Relaxed structures: Fm-3m Al(100) on Cmc21 Mg2PN3(100)

10 cells of Al(100) on 3 of Mg2PN3(100), with [011] along [010]; the film is strained by +0.2% and +0.0% in the plane and +0.0% along its normal. The learned potential PET-MAD placed the film on the substrate, for up to three pairs of terminations. DFT then relaxed up to 6 Å on each side of the interface, with the rest of the substrate held and the rest of the film rigid, and the same atoms of each slab alone.

The strained slab of Fm-3m Al(100) alone (Al60), relaxed in r2SCAN+rVV10:
60
Lattice="0 5.6369 0 -14.0598 0 0 0 0 24" pbc="T T F"
Al -13.988 1.399 6.909
Al -11.176 1.399 6.909
Al -8.364 1.399 6.909
Al -5.553 1.399 6.909
Al -2.74 1.399 6.909
Al -13.988 4.218 6.909
Al -11.176 4.218 6.909
Al -8.364 4.218 6.909
Al -5.553 4.218 6.909
Al -2.74 4.218 6.909
Al -12.582 2.809 8.942
Al -9.77 2.809 8.942
Al -6.958 2.809 8.942
Al -4.146 2.809 8.942
Al -1.334 2.809 8.942
Al -12.582 5.627 8.942
Al -9.77 5.627 8.942
Al -6.958 5.627 8.942
Al -4.146 5.627 8.942
Al -1.334 5.627 8.942
Al -13.988 1.4 10.986
Al -11.176 1.4 10.986
Al -8.364 1.4 10.986
Al -5.552 1.4 10.986
Al -2.74 1.4 10.986
Al -13.988 4.218 10.986
Al -11.176 4.218 10.986
Al -8.364 4.218 10.986
Al -5.552 4.218 10.986
Al -2.74 4.218 10.986
Al -12.582 2.809 13.01
Al -9.77 2.809 13.01
Al -6.958 2.809 13.01
Al -4.146 2.809 13.01
Al -1.334 2.809 13.01
Al -12.582 5.628 13.01
Al -9.77 5.628 13.01
Al -6.958 5.628 13.01
Al -4.146 5.628 13.01
Al -1.334 5.628 13.01
Al -13.99 1.399 15.022
Al -11.178 1.399 15.022
Al -8.366 1.399 15.022
Al -5.554 1.399 15.022
Al -2.742 1.399 15.022
Al -13.99 4.217 15.022
Al -11.178 4.217 15.022
Al -8.366 4.217 15.022
Al -5.554 4.217 15.022
Al -2.742 4.217 15.022
Al -12.584 2.806 17.05
Al -9.772 2.806 17.05
Al -6.96 2.806 17.05
Al -4.148 2.806 17.05
Al -1.336 2.806 17.05
Al -12.584 5.625 17.05
Al -9.772 5.625 17.05
Al -6.96 5.625 17.05
Al -4.148 5.625 17.05
Al -1.336 5.625 17.05
